Relaxed structures: R-3m NaInSe2(10-14) on I-4 ZnIn2Se4(001)

4 cells of NaInSe2(10-14) on 4 of ZnIn2Se4(001), with [04-4-1] along [010]; the film is strained by +1.4% and −2.7% in the plane and +0.5% along its normal. The learned potential PET-MAD placed the film on the substrate, for up to three pairs of terminations. DFT then relaxed up to 6 Å on each side of the interface, with the rest of the substrate held and the rest of the film rigid, and the same atoms of each slab alone.

The interface (64 In, 32 Na, 128 Se and 16 Zn atoms), relaxed in r2SCAN+rVV10:
240
Lattice="0 11.4088 0 -11.4088 0 0 0 0 57.6" pbc="T T F"
Se -6.979 1.73 6.943
Se -10.137 3.967 6.935
Se -6.979 7.435 6.943
Se -10.137 9.671 6.935
Se -1.123 1.814 7.125
Se -4.58 3.88 7.119
Se -1.123 7.518 7.125
Se -4.58 9.585 7.119
In -2.841 5.69 7.24
In -2.841 11.394 7.24
Zn -8.557 2.855 8.396
Zn -8.557 8.559 8.396
In -6.036 0.055 8.528
In -11.07 5.643 8.53
In -6.036 5.76 8.528
In -11.07 11.347 8.53
Zn -2.853 2.849 8.7
Zn -2.853 8.553 8.7
Se -4.12 1.234 10.039
Se -1.585 4.466 10.036
Se -4.12 6.938 10.039
Se -1.585 10.17 10.036
Se -9.683 1.389 10.117
Se -7.427 4.317 10.116
Se -9.683 7.093 10.117
Se -7.427 10.021 10.116
In -5.704 2.852 11.397
In 0 2.852 11.397
In -5.704 8.557 11.397
In 0 8.557 11.397
Se -7.207 1.229 12.766
Se -1.502 1.229 12.766
Se -9.907 4.476 12.766
Se -4.202 4.476 12.766
Se -7.207 6.933 12.766
Se -1.502 6.933 12.766
Se -9.907 10.18 12.766
Se -4.202 10.18 12.766
Zn -5.704 0 14.284
Zn 0 0 14.284
In -8.557 2.852 14.284
In -2.852 2.852 14.284
Zn -5.704 5.704 14.284
Zn 0 5.704 14.284
In -8.557 8.557 14.284
In -2.852 8.557 14.284
Se -10.18 1.502 15.802
Se -4.476 1.502 15.802
Se -6.933 4.202 15.802
Se -1.229 4.202 15.802
Se -10.18 7.207 15.802
Se -4.476 7.207 15.802
Se -6.933 9.907 15.802
Se -1.229 9.907 15.802
In -8.557 0 17.171
In -2.852 0 17.171
In -8.557 5.704 17.171
In -2.852 5.704 17.171
Se -7.054 1.624 18.54
Se -1.35 1.624 18.54
Se -10.059 4.081 18.54
Se -4.354 4.081 18.54
Se -7.054 7.328 18.54
Se -1.35 7.328 18.54
Se -10.059 9.785 18.54
Se -4.354 9.785 18.54
In -5.704 0 20.058
In 0 0 20.058
Zn -8.557 2.852 20.058
Zn -2.852 2.852 20.058
In -5.704 5.704 20.058
In 0 5.704 20.058
Zn -8.557 8.557 20.058
Zn -2.852 8.557 20.058
Se -9.785 1.35 21.576
Se -4.081 1.35 21.576
Se -7.328 4.354 21.576
Se -1.624 4.354 21.576
Se -9.785 7.054 21.576
Se -4.081 7.054 21.576
Se -7.328 10.059 21.576
Se -1.624 10.059 21.576
In -5.704 2.852 22.945
In 0 2.852 22.945
In -5.704 8.557 22.945
In 0 8.557 22.945
Se -7.223 1.197 24.283
Se -1.563 1.28 24.272
Se -4.153 4.448 24.302
Se -9.95 4.553 24.311
Se -7.181 6.843 24.265
Se -1.54 6.971 24.338
Se -4.148 10.121 24.295
Se -9.888 10.223 24.258
In -8.549 2.902 25.7
In -8.577 8.495 25.656
Zn -0.152 11.359 25.728
Zn -5.556 0.045 25.755
Zn -5.601 5.687 25.81
Zn -0.121 5.715 25.869
In -2.908 2.809 25.956
In -2.804 8.598 25.995
Se -10.296 1.639 27.226
Se -6.841 9.734 27.197
Se -4.509 1.448 27.34
Se -6.851 4.109 27.315
Se -4.508 7.19 27.345
Se -10.247 7.333 27.32
Se -1.195 9.996 27.342
Se -1.196 4.15 27.371
In -8.562 11.391 27.975
In -8.558 5.711 28.32
Se -7.264 1.272 29.987
In -4.166 7.127 30.048
Na -4.118 1.361 30.087
In -1.414 4.437 30.078
Na -1.46 10.063 30.104
Se -9.922 4.373 30.21
Se -7.112 7.116 30.244
Se -1.524 7.083 30.188
Se -4.423 9.83 30.181
Se -9.756 10.179 30.153
Se -1.148 1.65 30.385
Na -6.89 4.056 30.41
Se -4.122 4.362 30.359
Na -10.196 7.4 30.41
In -9.902 1.652 30.517
In -6.995 9.887 30.473
Se -1.335 4.335 33.033
Se -4.352 7.147 32.967
Na -6.956 1.47 33.127
In -1.309 1.622 33.12
In -4.084 4.422 33.085
Na -1.383 7.254 33.085
Se -7.14 9.947 33.114
Na -4.125 10.073 33.077
Se -9.872 1.476 33.156
Se -4.058 1.627 33.229
Na -9.851 4.448 33.159
In -7.033 7.12 33.151
In -9.853 10.131 33.209
Se -1.148 10.224 33.192
Se -6.924 4.402 33.277
Se -9.775 7.364 33.252
Se -1.275 1.563 35.91
Se -4.127 4.415 35.91
Se -6.979 7.267 35.91
Se -9.831 10.12 35.91
Na -9.735 1.644 36.022
In -4.029 1.641 36.021
In -6.881 4.493 36.021
Na -1.179 4.496 36.022
In -9.733 7.345 36.021
Na -4.031 7.348 36.022
Na -6.883 10.2 36.022
In -1.177 10.197 36.021
Se -6.786 1.721 36.134
Se -9.639 4.573 36.134
Se -1.082 7.425 36.134
Se -3.934 10.277 36.134
Se -4.016 1.674 38.792
Se -6.868 4.526 38.792
Se -9.72 7.378 38.792
Se -1.164 10.231 38.792
In -6.77 1.752 38.903
Na -1.068 1.755 38.904
In -9.622 4.604 38.903
Na -3.92 4.607 38.904
Na -6.772 7.459 38.904
In -1.066 7.456 38.903
Na -9.624 10.312 38.904
In -3.918 10.308 38.903
Se -9.528 1.832 39.016
Se -0.971 4.684 39.016
Se -3.823 7.536 39.016
Se -6.676 10.389 39.016
Se -6.757 1.785 41.674
Se -9.61 4.637 41.674
Se -1.053 7.489 41.674
Se -3.905 10.341 41.674
In -9.511 1.862 41.785
Na -3.809 1.866 41.786
Na -6.661 4.718 41.786
In -0.955 4.715 41.785
Na -9.513 7.57 41.786
In -3.807 7.567 41.785
In -6.659 10.419 41.785
Na -0.957 10.422 41.786
Se -0.86 1.943 41.898
Se -3.712 4.795 41.898
Se -6.565 7.647 41.898
Se -9.417 10.499 41.898
Se -9.499 1.896 44.556
Se -0.942 4.748 44.556
Se -3.794 7.6 44.556
Se -6.646 10.453 44.556
Na -6.55 1.977 44.669
In -0.844 1.973 44.667
Na -9.402 4.829 44.669
In -3.696 4.826 44.667
In -6.548 7.678 44.667
Na -0.846 7.681 44.669
In -9.4 10.53 44.667
Na -3.698 10.533 44.669
Se -3.602 2.054 44.781
Se -6.454 4.906 44.781
Se -9.306 7.758 44.781
Se -0.749 10.61 44.781
Se -0.834 1.978 47.444
Se -3.686 4.831 47.444
Se -6.538 7.683 47.444
Se -9.39 10.535 47.444
Se -6.367 2.147 47.516
Se -9.219 4.999 47.516
Se -0.663 7.851 47.516
Se -3.515 10.703 47.516
Na -9.309 2.058 47.628
In -3.581 2.081 47.558
In -6.433 4.933 47.558
Na -0.753 4.91 47.628
In -9.285 7.785 47.558
Na -3.605 7.763 47.628
Na -6.457 10.615 47.628
In -0.728 10.637 47.558
In -6.456 2.051 50.164
In -9.308 4.903 50.164
In -0.752 7.755 50.164
In -3.604 10.608 50.164
Se -3.661 2.006 50.314
Se -6.514 4.858 50.314
Se -9.366 7.71 50.314
Se -0.809 10.562 50.314
Na -0.663 2.144 50.456
Na -3.515 4.996 50.456
Na -6.367 7.848 50.456
Na -9.219 10.7 50.456
Se -9.092 2.266 50.683
Se -0.535 5.118 50.683
Se -3.387 7.97 50.683
Se -6.239 10.822 50.683

The strained slab of R-3m NaInSe2(10-14) alone (32 In, 32 Na and 64 Se atoms), relaxed in r2SCAN+rVV10:
128
Lattice="0 11.4088 0 -11.4088 0 0 0 0 34.56" pbc="T T F"
Se -7.206 1.31 6.943
Se -10.058 4.161 6.939
Se -1.502 7.013 6.941
Se -4.356 9.865 6.941
Na -4.233 1.444 7.177
Na -7.083 4.295 7.176
Na -9.94 7.149 7.177
Na -1.38 9.999 7.176
Se -1.244 1.589 7.318
Se -4.095 4.442 7.317
Se -6.948 7.295 7.316
Se -9.801 10.148 7.318
In -9.843 1.531 7.466
In -1.286 4.382 7.465
In -4.138 7.234 7.465
In -6.991 10.087 7.466
Na -6.992 1.538 9.99
Na -9.844 4.39 9.989
Na -1.287 7.242 9.987
Na -4.14 10.095 9.988
Se -9.936 1.446 10.112
In -1.315 1.511 10.067
Se -1.38 4.298 10.112
In -4.167 4.364 10.067
In -7.021 7.216 10.067
Se -4.233 7.151 10.113
Se -7.085 10.004 10.112
In -9.873 10.068 10.068
Se -4.067 1.615 10.18
Se -6.919 4.467 10.181
Se -9.772 7.319 10.181
Se -1.215 10.171 10.181
Se -1.302 1.539 12.847
Se -4.154 4.391 12.847
Se -7.006 7.243 12.847
Se -9.858 10.096 12.847
Na -9.762 1.62 12.96
In -4.056 1.617 12.958
In -6.908 4.469 12.958
Na -1.206 4.472 12.96
In -9.76 7.321 12.958
Na -4.058 7.324 12.96
Na -6.91 10.177 12.96
In -1.204 10.173 12.958
Se -6.814 1.697 13.071
Se -9.666 4.549 13.071
Se -1.109 7.401 13.071
Se -3.961 10.254 13.071
Se -4.043 1.65 15.729
Se -6.895 4.502 15.729
Se -9.748 7.354 15.729
Se -1.191 10.207 15.729
In -6.797 1.728 15.84
Na -1.095 1.731 15.842
In -9.649 4.58 15.84
Na -3.947 4.583 15.842
Na -6.799 7.435 15.842
In -1.093 7.432 15.84
Na -9.651 10.288 15.842
In -3.945 10.284 15.84
Se -9.555 1.808 15.954
Se -0.998 4.66 15.954
Se -3.85 7.512 15.954
Se -6.703 10.365 15.954
Se -6.784 1.761 18.611
Se -9.637 4.613 18.611
Se -1.08 7.465 18.611
Se -3.932 10.318 18.611
In -9.538 1.838 18.723
Na -3.836 1.842 18.724
Na -6.688 4.694 18.724
In -0.982 4.691 18.723
Na -9.54 7.546 18.724
In -3.834 7.543 18.723
In -6.686 10.395 18.723
Na -0.984 10.399 18.724
Se -0.887 1.919 18.836
Se -3.739 4.771 18.836
Se -6.592 7.623 18.836
Se -9.444 10.476 18.836
Se -9.526 1.872 21.493
Se -0.969 4.724 21.493
Se -3.821 7.576 21.493
Se -6.673 10.429 21.493
In -0.871 1.95 21.605
Na -6.577 1.953 21.606
Na -9.429 4.805 21.606
In -3.723 4.802 21.605
In -6.575 7.654 21.605
Na -0.873 7.657 21.606
In -9.427 10.506 21.605
Na -3.725 10.509 21.606
Se -3.628 2.03 21.718
Se -6.481 4.882 21.718
Se -9.333 7.734 21.718
Se -0.776 10.586 21.718
Se -0.861 1.955 24.381
Se -3.713 4.807 24.381
Se -6.565 7.659 24.381
Se -9.417 10.511 24.381
Se -6.394 2.123 24.453
In -3.608 2.057 24.496
In -6.46 4.909 24.496
Se -9.246 4.975 24.453
In -9.312 7.761 24.496
Se -0.69 7.827 24.453
In -0.755 10.614 24.496
Se -3.542 10.679 24.453
Na -9.336 2.034 24.566
Na -0.78 4.887 24.566
Na -3.632 7.739 24.566
Na -6.484 10.591 24.566
In -6.483 2.027 27.101
In -9.335 4.879 27.101
In -0.779 7.732 27.101
In -3.631 10.584 27.101
Se -3.688 1.982 27.251
Se -6.541 4.834 27.251
Se -9.393 7.686 27.251
Se -0.836 10.538 27.251
Na -0.69 2.12 27.394
Na -3.542 4.972 27.394
Na -6.394 7.824 27.394
Na -9.246 10.677 27.394
Se -9.119 2.242 27.621
Se -0.562 5.094 27.621
Se -3.414 7.946 27.621
Se -6.266 10.799 27.621
